Relaxed structures: R-3m LiRhO2(10-14) on C2/m Ga2O3(100)

2 cells of LiRhO2(10-14) on 2 of Ga2O3(100), with [1-210] along [001]; the film is strained by +4.3% and −4.3% in the plane and +0.3% along its normal. The learned potential PET-MAD placed the film on the substrate, for up to three pairs of terminations. DFT then relaxed up to 6 Å on each side of the interface, with the rest of the substrate held and the rest of the film rigid, and the same atoms of each slab alone.

The interface (32 Ga, 18 Li, 84 O and 18 Rh atoms), relaxed in r2SCAN+rVV10:
152
Lattice="0 5.807 0 -6.0793 0 0 0 0 53.76" pbc="T T F"
O -4.562 1.219 6.55
O -1.522 1.219 6.55
O -4.56 4.522 6.568
O -1.52 4.522 6.568
Ga -3.042 5.777 6.827
Ga -0.002 5.777 6.827
Ga -4.56 2.866 7.428
Ga -1.52 2.866 7.428
O -3.04 2.854 8.49
O 0 2.854 8.49
O -3.04 5.8 8.718
O 0 5.8 8.718
Ga -4.559 5.769 9.732
Ga -1.52 5.769 9.732
Ga -3.042 2.958 10.438
Ga -0.002 2.958 10.438
O -4.561 1.573 10.643
O -1.521 1.573 10.643
O -4.561 4.153 10.573
O -1.522 4.153 10.573
O -3.04 0.141 12.55
O 0 0.141 12.55
O -3.04 2.749 12.462
O 0 2.749 12.462
Ga -4.559 1.353 12.63
Ga -1.52 1.353 12.63
Ga -3.04 4.341 13.437
Ga 0 4.341 13.437
O -4.559 4.299 14.476
O -1.52 4.299 14.476
O -4.559 1.485 14.56
O -1.52 1.485 14.56
Ga -3.04 1.442 15.599
Ga 0 1.442 15.599
Ga -4.559 4.431 16.407
Ga -1.52 4.431 16.407
O -3.04 5.643 16.486
O 0 5.643 16.486
O -3.04 3.035 16.575
O 0 3.035 16.575
O -4.559 4.206 18.403
O -1.52 4.206 18.403
O -4.559 1.599 18.491
O -1.52 1.599 18.491
Ga -3.04 2.811 18.571
Ga 0 2.811 18.571
Ga -4.559 5.799 19.379
Ga -1.52 5.799 19.379
O -3.04 5.756 20.418
O 0 5.756 20.418
O -3.04 2.943 20.501
O 0 2.943 20.501
Ga -4.559 2.9 21.54
Ga -1.52 2.9 21.54
Ga -3.04 0.081 22.348
Ga 0 0.081 22.348
O -4.559 1.293 22.428
O -1.52 1.293 22.428
O -4.559 4.492 22.516
O -1.52 4.492 22.516
O -3.041 5.662 24.343
O -0.002 5.663 24.341
O -0.002 3.046 24.415
O -3.041 3.054 24.424
Ga -4.565 4.257 24.498
Ga -1.518 4.257 24.497
Ga -3.042 1.448 25.309
Ga -0.002 1.448 25.314
O -4.559 1.428 26.349
O -1.525 1.428 26.348
O -4.57 4.375 26.421
O -1.511 4.375 26.421
Ga -3.04 4.355 27.416
Ga -0.001 4.356 27.477
Ga -4.623 1.447 28.291
Ga -1.47 1.447 28.286
O -6.078 0.137 28.404
O -3.048 0.137 28.377
O -6.078 2.76 28.389
O -3.048 2.762 28.368
O -4.508 1.452 30.31
O -1.614 1.452 30.26
Rh -3.035 2.921 30.419
Li -0.14 3.022 30.417
Li -0.139 5.684 30.421
Rh -3.035 5.789 30.423
O -4.489 4.355 30.533
O -1.632 4.354 30.519
O -3.209 0.009 32.458
Rh -4.668 1.451 32.484
Li -1.636 1.451 32.495
O -3.209 2.892 32.454
Rh -4.659 4.354 32.535
Li -1.621 4.353 32.494
O -0.034 0 32.569
O -0.035 2.902 32.568
O -4.832 1.451 34.507
Rh -0.217 0.002 34.614
Li -3.253 2.905 34.609
Rh -0.217 2.9 34.614
O -4.848 4.354 34.599
Li -3.252 5.805 34.608
O -1.676 1.451 34.666
O -1.663 4.354 34.677
O -0.404 0 36.665
Li -4.895 1.452 36.719
Rh -1.855 1.451 36.719
O -0.404 2.903 36.665
Li -4.895 4.355 36.719
Rh -1.855 4.354 36.719
O -3.31 2.902 36.77
O -3.31 5.806 36.77
Li -0.463 0 38.826
O -2.051 1.452 38.772
Rh -3.503 2.903 38.826
Li -0.463 2.904 38.826
O -2.051 4.355 38.772
Rh -3.503 5.806 38.826
O -4.957 1.45 38.877
O -4.957 4.354 38.877
O -3.699 0 40.879
Rh -5.15 1.451 40.933
Li -2.111 1.452 40.933
O -3.699 2.903 40.879
Rh -5.15 4.354 40.933
Li -2.111 4.355 40.933
O -0.526 2.902 40.983
O -0.526 5.806 40.983
O -5.336 1.448 42.989
O -2.17 1.448 43.045
Li -3.73 2.902 42.96
Rh -0.715 2.901 43.028
O -5.336 4.352 42.989
O -2.17 4.352 43.045
Li -3.73 5.805 42.96
Rh -0.715 5.804 43.028
Rh -2.37 1.447 45.136
O -0.929 2.899 45.066
Rh -2.37 4.351 45.136
O -0.929 5.802 45.066
Li -5.451 1.452 45.194
Li -5.451 4.356 45.194
O -3.799 2.896 45.268
O -3.799 5.799 45.268
Li -0.817 0.002 47.198
O -5.407 1.446 47.186
O -2.499 1.444 47.177
Rh -3.998 2.898 47.243
Li -0.817 2.906 47.198
O -5.407 4.35 47.186
O -2.499 4.347 47.177
Rh -3.998 5.801 47.243

The strained slab of R-3m LiRhO2(10-14) alone (18 Li, 36 O and 18 Rh atoms), relaxed in r2SCAN+rVV10:
72
Lattice="0 5.807 0 -6.0793 0 0 0 0 30.24" pbc="T T F"
Li -0.104 0 6.75
O -1.601 1.448 6.719
Rh -2.987 2.9 6.687
Li -0.104 2.903 6.75
O -1.601 4.351 6.719
Rh -2.987 5.803 6.687
O -4.501 1.448 6.765
O -4.501 4.351 6.765
O -3.207 2.9 8.657
Li -1.573 4.353 8.75
O -3.207 5.803 8.657
Rh -4.64 1.448 8.787
Li -1.573 1.449 8.75
Rh -4.64 4.351 8.787
O -0.002 2.9 8.874
O -0.002 5.803 8.873
O -4.835 1.448 10.878
Rh -0.213 2.9 10.912
O -4.835 4.352 10.878
Rh -0.213 5.803 10.911
O -1.675 1.448 10.96
Li -3.295 2.901 10.98
O -1.675 4.351 10.96
Li -3.298 5.805 10.982
Li -4.896 1.448 13.013
Rh -1.856 1.448 13.013
O -0.405 2.9 12.96
Li -4.896 4.352 13.013
Rh -1.856 4.351 13.013
O -0.405 5.803 12.96
O -3.311 2.899 13.064
O -3.311 5.802 13.064
O -2.053 1.448 15.067
Rh -3.504 2.899 15.12
Li -0.465 2.9 15.12
O -2.053 4.352 15.067
Rh -3.504 5.803 15.12
Li -0.465 5.804 15.12
O -4.959 1.447 15.171
O -4.959 4.351 15.171
Rh -5.152 1.448 17.227
Li -2.112 1.448 17.227
O -3.701 2.9 17.173
Rh -5.152 4.351 17.227
Li -2.112 4.352 17.227
O -3.701 5.803 17.173
O -0.527 2.899 17.278
O -0.527 5.802 17.278
O -5.337 1.445 19.283
O -2.171 1.445 19.34
Li -3.731 2.898 19.255
Rh -0.716 2.898 19.322
O -5.337 4.348 19.283
O -2.171 4.348 19.34
Li -3.731 5.802 19.255
Rh -0.716 5.801 19.322
Rh -2.371 1.444 21.431
O -0.93 2.895 21.36
Rh -2.371 4.347 21.431
O -0.93 5.799 21.36
Li -5.453 1.449 21.488
Li -5.453 4.352 21.488
O -3.8 2.893 21.563
O -3.8 5.796 21.563
O -5.408 1.443 23.48
O -2.501 1.44 23.472
Rh -3.999 2.894 23.537
Li -0.818 2.902 23.492
O -5.408 4.346 23.48
O -2.501 4.344 23.472
Rh -3.999 5.798 23.537
Li -0.818 5.806 23.492
